Relaxed surfaces of Cu2ZrSe3 (C2/m)

Miller indices refer to the conventional cell with roughly a = 19.0 Å, b = 3.9 Å, c = 6.8 Å, beta = 95.0°. A slab's termination, or an adsorbate's site, needn't be the most stable one. Unless it was free, the lattice is the bulk crystal's, which may come from another functional.

A (20-1) slab (8 Cu, 12 Se and 4 Zr atoms), relaxed in r2SCAN+rVV10:
24
Lattice="3.8571 0 0 1.9285 11.076 0 0 0 24.7783" pbc="T T F"
Se 1.929 6.874 7.511
Se 1.929 3.168 7.839
Zr 3.857 5.152 8.148
Se 3.857 10.13 8.321
Cu 1.929 8.853 9.036
Cu 1.929 1.267 9.265
Cu 3.857 2.898 9.654
Cu 1.929 6.398 9.936
Se 3.857 5.125 10.66
Zr 3.857 10.031 10.89
Se 3.857 1.016 11.067
Se 1.929 8.31 11.442
Se 1.929 3.395 13.336
Se 3.857 10.688 13.711
Zr 3.857 1.673 13.888
Se 3.857 6.579 14.118
Cu 1.929 5.306 14.842
Cu 3.857 8.807 15.124
Cu 1.929 10.437 15.513
Cu 1.929 2.851 15.743
Se 3.857 1.575 16.458
Zr 3.857 6.552 16.63
Se 1.929 8.537 16.939
Se 1.929 4.831 17.267

A (100) slab (8 Cu, 12 Se and 4 Zr atoms), relaxed in r2SCAN+rVV10:
24
Lattice="3.8571 0 0 0 6.7862 0 0 0 32.2915" pbc="T T F"
Cu 0 1.071 7.784
Se 0 5.513 8.135
Se 1.929 2.307 8.222
Zr 1.929 6.701 9.42
Cu 1.929 2.484 10.633
Se 0 0.943 11.307
Se 1.929 4.737 11.477
Cu 0 3.172 12.164
Zr 0 5.716 13.351
Se 1.929 0.258 14.57
Se 0 3.443 14.558
Cu 1.929 4.696 15.284
Cu 1.929 6.671 17.008
Se 0 1.138 17.734
Se 1.929 4.323 17.721
Zr 0 5.651 18.941
Cu 0 1.409 20.127
Se 1.929 6.631 20.814
Se 0 3.638 20.985
Cu 1.929 2.097 21.659
Zr 1.929 4.667 22.871
Se 1.929 2.274 24.069
Se 0 5.855 24.157
Cu 0 3.51 24.507

A (511) slab (20 Cu, 30 Se and 10 Zr atoms), relaxed in r2SCAN+rVV10:
60
Lattice="7.8058 0 0 3.8064 13.0415 0 0 0 27.2911" pbc="T T F"
Se 6.823 5.736 7.9
Se 2.964 5.511 8.172
Se 6.573 9.382 8.36
Zr 4.869 7.249 8.658
Cu 5.06 4.463 8.785
Se 3.012 9.259 8.822
Se 10.699 12.954 9.135
Zr 4.91 11.396 9.318
Se 6.887 12.99 9.285
Cu 1.032 1.084 9.57
Cu 8.552 9.375 9.708
Cu 7.478 6.922 9.793
Se 8.614 3.209 10.54
Zr 2.951 4.675 10.627
Se 5.01 3.069 10.67
Cu 6.249 8.965 10.73
Cu 2.98 1.798 10.875
Se 4.782 6.957 11.253
Se 9.143 6.863 11.395
Cu 10.725 12.108 11.374
Zr 2.925 9.148 11.575
Se 8.728 10.747 11.709
Se 5.024 10.756 11.87
Cu 5.223 4.719 12.396
Cu 6.853 6.86 12.371
Se 3.082 0.844 13.095
Se 6.82 0.803 13.109
Zr 1.071 2.457 13.062
Cu 4.881 12.644 13.441
Se 2.901 4.619 13.506
Se 7.158 4.662 13.785
Cu 8.985 9.679 13.85
Zr 8.989 6.824 14.229
Se 6.977 8.437 14.197
Se 3.24 8.478 14.182
Cu 3.207 2.421 14.92
Cu 4.837 4.563 14.895
Se 8.842 11.567 15.421
Se 5.138 11.576 15.582
Zr 7.134 0.133 15.716
Se 0.916 2.419 15.896
Cu 3.141 10.215 15.917
Se 5.277 2.325 16.038
Cu 7.079 7.483 16.416
Cu 3.81 0.316 16.561
Se 5.05 6.212 16.622
Zr 7.109 4.607 16.664
Se 9.251 6.072 16.751
Cu 2.582 2.359 17.498
Cu 5.314 12.948 17.583
Cu 9.027 8.197 17.721
Se 6.979 9.333 18.006
Zr 8.956 10.927 17.973
Se 3.167 9.369 18.156
Se 7.048 0.022 18.469
Cu 4.999 4.819 18.506
Zr 5.19 2.033 18.633
Se 7.293 12.941 18.931
Se 7.096 3.771 19.119
Se 3.236 3.546 19.391

A (110) slab (12 Cu, 18 Se and 6 Zr atoms), relaxed in r2SCAN+rVV10:
36
Lattice="6.7862 0 0 -1.1024 9.7 0 0 0 25.7094" pbc="T T F"
Se 1.51 1.525 7.013
Se 4.533 4.468 7.985
Zr 6.455 2.695 8.272
Cu 2.627 3.096 8.295
Se 0.05 7.541 8.641
Cu 0.984 0.248 9.061
Cu 4.771 8.34 9.404
Se 5.206 0.875 9.533
Se 0.964 3.898 10.124
Cu 3.251 4.628 10.127
Zr 5.727 5.915 10.217
Se 3.379 6.978 10.697
Se 2.171 0.43 11.174
Zr -0.073 1.578 11.651
Cu 2.545 2.699 11.806
Se 4.736 3.612 11.932
Se 0.244 6.649 12.459
Cu 4.678 7.311 12.704
Cu -0.097 9.021 13.005
Se 4.337 9.684 13.25
Se 0.948 3.02 13.778
Cu 3.139 3.934 13.904
Zr 5.757 5.054 14.058
Se 3.513 6.203 14.536
Se 1.202 9.355 15.012
Zr -0.043 0.717 15.493
Cu 2.433 2.005 15.582
Se 4.72 2.735 15.585
Se 0.477 5.757 16.176
Cu -0.19 7.992 16.306
Cu 4.7 6.385 16.648
Se 4.532 8.792 17.069
Cu 3.057 3.536 17.415
Zr 6.015 3.938 17.437
Se 1.151 2.165 17.725
Se 4.173 5.108 18.696

A (010) slab (24 Cu, 36 Se and 12 Zr atoms), relaxed in r2SCAN+rVV10:
72
Lattice="6.7862 0 0 -2.2049 19.0128 0 0 0 24.6427" pbc="T T F"
Se 4.182 7.904 7.109
Se 0.399 11.109 7.109
Se 5.661 1.638 7.199
Se -1.08 17.375 7.199
Se 1.171 4.825 7.33
Se 3.411 14.188 7.33
Cu 1.012 0.664 7.741
Cu 3.57 18.349 7.741
Cu 3.084 6.064 7.984
Zr -0.75 6.467 8.049
Zr -1.455 12.546 8.049
Cu 1.498 12.949 7.984
Zr -0.001 2.837 9.1
Zr 4.582 16.176 9.1
Se 2.349 1.693 9.33
Se 2.232 17.32 9.33
Cu 2.47 4.106 9.351
Cu 4.725 8.599 9.44
Cu -0.144 10.414 9.44
Cu 2.111 14.907 9.351
Se 4.749 4.833 9.539
Se -0.168 14.18 9.539
Se 0.367 8.023 9.724
Se 4.215 10.99 9.724
Se 5.471 1.569 11.098
Se -0.89 17.444 11.098
Cu 1.031 0.883 11.185
Cu 3.55 18.13 11.185
Se 0.955 4.698 11.336
Se 3.627 14.315 11.336
Cu 3.16 5.578 11.439
Se 3.486 7.939 11.428
Se 1.096 11.074 11.428
Cu 1.421 13.435 11.439
Zr 5.757 6.735 11.618
Zr -1.175 12.278 11.618
Zr -0.073 2.771 13.025
Zr 4.654 16.241 13.025
Se 2.198 1.567 13.215
Cu 2.524 3.928 13.203
Cu 2.058 15.085 13.203
Se 2.383 17.445 13.215
Se 4.729 4.808 13.306
Se -0.148 14.205 13.306
Se 0.213 7.937 13.545
Cu 4.653 8.624 13.457
Cu -0.071 10.389 13.457
Se 4.369 11.076 13.545
Se 5.317 1.484 14.919
Se -0.736 17.529 14.919
Se 0.935 4.673 15.104
Se 3.647 14.339 15.104
Cu 0.959 0.907 15.203
Cu 3.623 18.106 15.203
Cu 3.214 5.401 15.292
Se 3.335 7.813 15.313
Se 1.247 11.199 15.313
Cu 1.368 13.612 15.292
Zr 5.685 6.67 15.542
Zr -1.103 12.343 15.542
Zr -0.353 3.039 16.593
Zr -1.852 15.973 16.593
Cu 2.6 3.442 16.659
Cu 1.981 15.571 16.659
Cu 4.672 8.843 16.902
Cu -0.091 10.17 16.902
Se 4.513 4.682 17.312
Se 0.068 14.331 17.312
Se 0.022 7.868 17.444
Se 4.559 11.145 17.444
Se 1.502 1.602 17.534
Se 3.08 17.411 17.534

A (112) slab (20 Cu, 30 Se and 10 Zr atoms), relaxed in r2SCAN+rVV10:
60
Lattice="9.7625 0 0 -0.7576 10.2464 0 0 0 27.0105" pbc="T T F"
Se 3.495 2.535 7.612
Se 0.315 6.592 7.775
Se 6.463 8.58 7.758
Cu 7.731 6.682 8.105
Zr 1.66 4.339 8.157
Cu 5.448 2.843 8.89
Se 6.555 4.86 9.112
Cu 4.158 0.821 9.188
Se 0.131 2.838 9.328
Zr 5.176 7.022 9.28
Se 3.055 8.754 9.31
Cu 8.957 5.03 9.504
Cu 2.534 2.581 9.936
Cu 6.817 9.22 10.06
Se 6.535 1.173 10.241
Se 2.953 5.376 10.201
Zr 0.85 7.355 10.317
Se -0.54 9.593 10.334
Zr 4.319 9.766 11.591
Se 5.862 7.623 11.693
Se 9.187 5.761 11.769
Se 3.031 1.401 11.861
Cu 8.271 7.975 11.916
Cu 3.461 3.913 12.018
Cu 1.71 5.747 12.468
Cu 6.739 1.778 12.584
Se 2.161 8.236 12.731
Se 5.765 3.972 12.759
Zr 0.053 10.21 12.845
Se 9.151 2.177 12.911
Se 5.794 0.111 14.1
Zr 4.371 2.324 14.165
Se 2.263 4.298 14.28
Se 8.422 8.562 14.251
Cu 8.206 0.51 14.427
Cu 2.714 6.787 14.543
Cu 0.963 8.621 14.993
Se 2.151 0.887 15.15
Cu 5.916 4.559 15.094
Se 5 6.773 15.242
Se 8.325 4.911 15.318
Zr 0.106 2.768 15.42
Se 4.964 2.941 16.676
Zr 3.574 5.179 16.693
Se 8.409 1.115 16.77
Se 1.471 7.158 16.81
Cu 7.37 3.314 16.95
Cu 1.891 9.953 17.074
Cu 5.23 7.504 17.506
Se 1.37 3.781 17.701
Zr 9.01 5.512 17.73
Se 4.293 9.696 17.682
Cu 1.024 1.467 17.822
Se 7.632 7.674 17.898
Cu 8.739 9.691 18.12
Cu 6.456 5.852 18.906
Zr 2.765 8.195 18.853
Se 4.11 5.942 19.235
Se 7.724 3.954 19.253
Se 0.929 9.999 19.399

A (201) slab (8 Cu, 12 Se and 4 Zr atoms), relaxed in r2SCAN+rVV10:
24
Lattice="3.8571 0 0 1.9285 12.3532 0 0 0 25.6988" pbc="T T F"
Se 1.929 9.269 7.54
Se 3.857 1.472 8.586
Cu 3.857 8.986 8.966
Zr 1.929 11.236 9.059
Cu 1.929 0.927 9.84
Se 3.857 6.664 10.068
Se 3.857 10.851 10.724
Cu 3.857 2.199 10.948
Cu 3.857 8.524 11.564
Se 1.929 3.588 11.757
Zr 1.929 6.378 11.91
Se 3.857 0.569 12.754
Se 1.929 8.745 12.945
Zr 3.857 2.937 13.789
Se 3.857 5.727 13.942
Cu 1.929 0.791 14.135
Cu 1.929 7.116 14.751
Se 3.857 10.817 14.975
Se 1.929 2.651 15.631
Cu 3.857 8.388 15.858
Zr 1.929 10.432 16.639
Cu 1.929 0.329 16.733
Se 1.929 7.843 17.113
Se 3.857 0.046 18.159

A (310) slab (16 Cu, 24 Se and 8 Zr atoms), relaxed in r2SCAN+rVV10:
48
Lattice="6.7862 0 0 -1.1024 11.1286 0 0 0 26.6229" pbc="T T F"
Se 2.082 0.354 7.185
Se 0.796 4.001 7.292
Se 0.159 7.82 7.506
Zr 0.349 1.668 8.474
Cu 2.768 4.326 8.511
Cu 4.871 8.419 8.483
Zr 5.968 5.783 8.58
Cu 3.202 1.658 8.686
Cu 0.025 9.937 8.752
Se 3.524 6.583 9.101
Se 4.389 10.71 9.075
Se 4.84 3.17 9.23
Se 1.168 9.505 10.815
Se 0.302 5.78 10.93
Se 1.035 1.998 10.967
Cu 3.276 2.711 11.083
Cu 4.707 6.339 11.203
Zr 5.66 10.5 11.412
Zr 5.75 3.717 11.916
Cu 2.575 0.369 12.097
Cu -0.093 7.889 12.091
Se 4.323 8.462 12.409
Se 3.459 4.715 12.475
Se 4.781 1.131 12.553
Se 1.122 7.516 14.148
Se -0.2 11.1 14.069
Se 0.258 3.769 14.214
Cu 3.109 0.733 14.526
Cu 4.675 4.342 14.532
Zr 5.618 8.514 14.707
Zr 5.708 1.73 15.211
Cu -0.126 5.892 15.419
Cu 1.306 9.52 15.54
Se 4.279 6.45 15.693
Se 3.546 10.232 15.656
Se 3.413 2.725 15.808
Se -0.259 9.06 17.393
Se 0.192 1.52 17.548
Se 1.057 5.648 17.522
Cu 4.557 2.294 17.871
Cu 1.379 10.573 17.937
Zr 5.4 6.447 18.043
Cu -0.289 3.812 18.14
Cu 1.813 7.905 18.112
Zr 4.232 10.562 18.148
Se 4.423 4.41 19.117
Se 3.785 8.229 19.331
Se 3.601 0.748 19.438

A (30-1) slab (20 Cu, 30 Se and 10 Zr atoms), relaxed in r2SCAN+rVV10:
60
Lattice="3.8571 0 0 0 26.2878 0 0 0 28.3219" pbc="T T F"
Se 0 18.291 7.427
Se 0 22.331 7.927
Cu 1.929 17.108 8.013
Se 0 26.022 8.402
Zr 1.929 24.2 8.649
Cu 0 20.165 8.945
Cu 1.929 21.677 9.637
Se 1.929 2.727 9.912
Se 1.929 15.727 9.945
Zr 0 17.481 9.974
Cu 0 1.325 10.327
Se 1.929 6.846 10.344
Se 1.929 19.515 10.578
Cu 0 25.028 10.664
Se 1.929 10.533 10.856
Zr 0 8.71 11.088
Se 1.929 23.632 11.096
Cu 1.929 4.676 11.317
Cu 0 6.176 12.053
Zr 1.929 2.065 12.396
Se 0 13.497 12.398
Se 0 0.267 12.558
Cu 1.929 12.1 12.801
Se 0 17.567 12.839
Se 0 4.035 13.026
Cu 1.929 9.516 13.11
Se 0 21.379 13.3
Zr 1.929 19.586 13.441
Se 0 8.118 13.529
Cu 0 15.414 13.859
Cu 1.929 16.988 14.462
Se 1.929 24.284 14.793
Zr 0 12.816 14.881
Se 1.929 11.023 15.022
Cu 0 22.886 15.212
Se 1.929 2.08 15.296
Se 1.929 14.835 15.483
Cu 0 20.302 15.521
Se 1.929 5.848 15.764
Zr 0 4.049 15.926
Se 1.929 18.905 15.924
Cu 1.929 26.226 16.269
Cu 0 1.438 17.004
Se 0 8.77 17.226
Zr 1.929 23.692 17.234
Se 0 21.869 17.466
Cu 1.929 7.374 17.658
Se 0 12.887 17.744
Cu 1.929 4.789 17.995
Se 0 25.556 17.978
Zr 1.929 14.921 18.348
Se 0 3.387 18.41
Se 0 16.675 18.377
Cu 0 10.725 18.685
Cu 1.929 12.237 19.377
Zr 0 8.202 19.673
Se 1.929 6.38 19.919
Cu 0 15.294 20.309
Se 1.929 10.071 20.395
Se 1.929 14.111 20.895

A (71-2) slab (24 Cu, 36 Se and 12 Zr atoms), relaxed in r2SCAN+rVV10:
72
Lattice="10.2743 0 0 -0.5898 12.4821 0 0 0 28.3012" pbc="T T F"
Se 3.769 4.117 7.582
Se 4.646 0.253 7.945
Se 2.026 8.814 8.517
Zr 2.956 6.234 8.674
Cu 3.19 10.797 8.831
Cu 3.805 2.116 9.204
Se 0.635 5.51 9.538
Cu 4.72 4.346 9.724
Cu 4.122 8.733 9.84
Se 6.081 10.045 9.865
Se 1.542 1.837 9.97
Zr 5.019 12.423 10.271
Zr 0.105 7.96 10.47
Se 9.576 10.568 10.541
Se 4.454 6.483 10.706
Cu 1.842 10.008 10.923
Se 5.461 2.537 11.068
Cu 0.917 3.775 11.264
Cu 0.716 12.335 11.257
Cu 2.158 6.071 11.406
Se 8.058 7.124 11.369
Se 3.104 11.739 11.886
Se 8.915 3.427 11.96
Zr 3.044 2.006 12.057
Zr 7.459 9.565 12.242
Se 1.564 8.117 12.505
Se 6.709 12.291 12.58
Cu 9.247 11.619 12.89
Se 2.477 4.358 13.083
Cu 8.321 5.426 13.17
Cu 9.538 7.746 13.231
Se 5.16 8.822 13.35
Cu 8.78 1.472 13.381
Se 0.966 0.908 13.704
Se 6.072 5.098 13.924
Zr 0.127 3.612 14.046
Zr 4.632 11.247 14.256
Se 8.961 9.76 14.378
Se 4.383 1.469 14.597
Cu 6.843 0.905 14.92
Se 9.874 6.037 14.951
Cu 5.496 7.113 15.07
Cu 6.712 9.433 15.132
Se 2.282 10.501 15.218
Cu 5.786 3.24 15.411
Se 8.324 2.568 15.721
Se 3.195 6.741 15.796
Zr 7.574 5.294 16.059
Zr 2.305 0.371 16.244
Se 6.118 11.432 16.341
Se 1.655 3.12 16.416
Se 6.975 7.734 16.932
Cu 2.601 8.787 16.895
Cu 4.043 2.524 17.044
Cu 3.843 11.084 17.037
Se 9.572 12.322 17.234
Cu 2.917 4.851 17.378
Se 0.305 8.376 17.595
Se 5.457 4.291 17.761
Zr 4.654 6.899 17.831
Zr 10.014 2.436 18.031
Se 3.807 0.54 18.331
Se 8.952 4.814 18.437
Cu 0.637 6.126 18.462
Cu 0.039 10.513 18.578
Se 4.124 9.349 18.763
Cu 1.543 0.261 19.097
Cu 1.569 4.062 19.47
Zr 1.803 8.625 19.627
Se 2.734 6.045 19.785
Se 0.703 2.124 20.357
Se 0.99 10.742 20.719

A (40-1) slab (12 Cu, 18 Se and 6 Zr atoms), relaxed in r2SCAN+rVV10:
36
Lattice="3.8571 0 0 1.9285 15.6803 0 0 0 27.5375" pbc="T T F"
Se 1.929 8.253 7.439
Cu 3.857 6.994 7.834
Se 1.929 12.165 8.564
Cu 1.929 9.865 9.232
Se 3.857 5.322 9.521
Se 3.857 0.056 9.623
Zr 3.857 13.897 9.574
Zr 1.929 7.049 9.829
Cu 3.857 11.248 10.146
Se 3.857 8.967 10.739
Se 1.929 2.747 11.607
Cu 1.929 14.387 11.695
Cu 3.857 1.305 11.787
Se 3.857 12.943 11.898
Se 1.929 6.694 12.672
Cu 1.929 4.413 13.347
Zr 3.857 8.593 13.584
Se 1.929 10.385 13.72
Se 1.929 15.579 13.817
Zr 1.929 1.69 13.954
Cu 3.857 5.871 14.191
Se 3.857 3.59 14.866
Se 3.857 13.021 15.64
Cu 1.929 8.979 15.75
Cu 1.929 11.576 15.842
Se 3.857 7.536 15.931
Se 1.929 1.317 16.798
Cu 3.857 14.716 17.391
Zr 3.857 3.234 17.708
Se 1.929 10.227 17.914
Se 1.929 4.962 18.016
Zr 3.857 12.067 17.964
Cu 3.857 0.419 18.305
Se 1.929 13.799 18.973
Cu 1.929 3.29 19.703
Se 3.857 2.03 20.099

A (60-1) slab (16 Cu, 24 Se and 8 Zr atoms), relaxed in r2SCAN+rVV10:
48
Lattice="3.8571 0 0 1.9285 21.475 0 0 0 29.3526" pbc="T T F"
Se 3.857 11.811 7.556
Cu 1.929 10.501 7.696
Se 1.929 8.532 9.023
Se 3.857 15.424 9.422
Cu 3.857 13.039 9.629
Zr 3.857 10.164 9.665
Se 3.857 5.617 10.563
Cu 1.929 4.313 10.723
Zr 1.929 16.926 10.748
Cu 1.929 14.215 10.796
Se 1.929 11.862 10.931
Se 3.857 18.721 11.152
Se 1.929 2.365 12.078
Se 3.857 9.236 12.383
Cu 3.857 6.849 12.638
Zr 3.857 4.001 12.699
Se 1.929 15.541 12.844
Cu 3.857 16.997 12.924
Cu 3.857 19.529 13.515
Zr 1.929 10.929 13.638
Se 1.929 20.979 13.613
Cu 1.929 8.141 13.712
Se 1.929 5.768 13.933
Se 3.857 12.665 14.117
Se 3.857 17.761 15.236
Se 3.857 3.183 15.42
Cu 3.857 0.81 15.641
Se 1.929 9.446 15.74
Zr 1.929 19.497 15.715
Cu 3.857 10.897 15.838
Cu 3.857 13.428 16.428
Se 1.929 14.884 16.509
Cu 1.929 2.101 16.715
Zr 1.929 4.95 16.653
Se 3.857 21.19 16.97
Se 3.857 6.585 17.275
Se 3.857 11.704 18.201
Se 1.929 18.564 18.422
Cu 3.857 4.638 18.63
Zr 1.929 13.5 18.605
Cu 1.929 16.21 18.556
Se 1.929 3.334 18.789
Cu 3.857 17.386 19.724
Zr 3.857 20.262 19.687
Se 3.857 15.002 19.931
Se 3.857 0.419 20.33
Cu 1.929 19.925 21.656
Se 3.857 18.615 21.797
